Relaxed structures: Lu2AsTe

The As and Te atoms of Lu2AsTe were arranged in different patterns on the sites that they share. All patterns used one cell of 16 atoms with 8 of these sites, and the atoms and the lattice relaxed.

Lu2AsTe (P63/mmc), relaxed in r2SCAN:
{"group": "P6_3/mmc", "cell": {"a": 4.09, "c": 13.825}, "sites": [["As", "2a", 0, 0, 0], ["Lu", "4f", "1/3", "2/3", 0.1075], ["Te", "2d", "1/3", "2/3", 0.75]]}

Lu2AsTe (P3m1), relaxed in PBEsol:
{"group": "P3m1", "cell": {"a": 4.035, "c": 27.588}, "sites": [["As", "1a", 0, 0, 0.0031], ["As", "1a", 0, 0, 0.2515], ["As", "1a", 0, 0, 0.5], ["As", "1b", "1/3", "2/3", 0.619], ["Lu", "1b", "1/3", "2/3", 0.3051], ["Lu", "1b", "1/3", "2/3", 0.4464], ["Lu", "1b", "1/3", "2/3", 0.8111], ["Lu", "1b", "1/3", "2/3", 0.9499], ["Lu", "1c", "2/3", "1/3", 0.0568], ["Lu", "1c", "2/3", "1/3", 0.1978], ["Lu", "1c", "2/3", "1/3", 0.5561], ["Lu", "1c", "2/3", "1/3", 0.6766], ["Te", "1a", 0, 0, 0.7449], ["Te", "1b", "1/3", "2/3", 0.1273], ["Te", "1c", "2/3", "1/3", 0.3757], ["Te", "1c", "2/3", "1/3", 0.8787]]}

Lu2AsTe (P-6m2), relaxed in PBEsol:
{"group": "P-6m2", "cell": {"a": 4.031, "c": 27.778}, "sites": [["As", "1c", "1/3", "2/3", 0], ["As", "1d", "1/3", "2/3", 0.5], ["As", "2g", 0, 0, 0.1177], ["Lu", "2h", "1/3", "2/3", 0.1702], ["Lu", "2h", "1/3", "2/3", 0.3086], ["Lu", "2i", "2/3", "1/3", 0.0602], ["Lu", "2i", "2/3", "1/3", 0.4407], ["Te", "2g", 0, 0, 0.374], ["Te", "2i", "2/3", "1/3", 0.2412]]}

Lu2AsTe (P-3m1), relaxed in PBEsol:
{"group": "P-3m1", "cell": {"a": 4.022, "c": 27.86}, "sites": [["As", "1a", 0, 0, 0], ["As", "1b", 0, 0, 0.5], ["As", "2d", "1/3", "2/3", 0.1183], ["Lu", "2d", "1/3", "2/3", 0.309], ["Lu", "2d", "1/3", "2/3", 0.447], ["Lu", "2d", "1/3", "2/3", 0.8241], ["Lu", "2d", "1/3", "2/3", 0.9441], ["Te", "2c", 0, 0, 0.2434], ["Te", "2d", "1/3", "2/3", 0.6236]]}
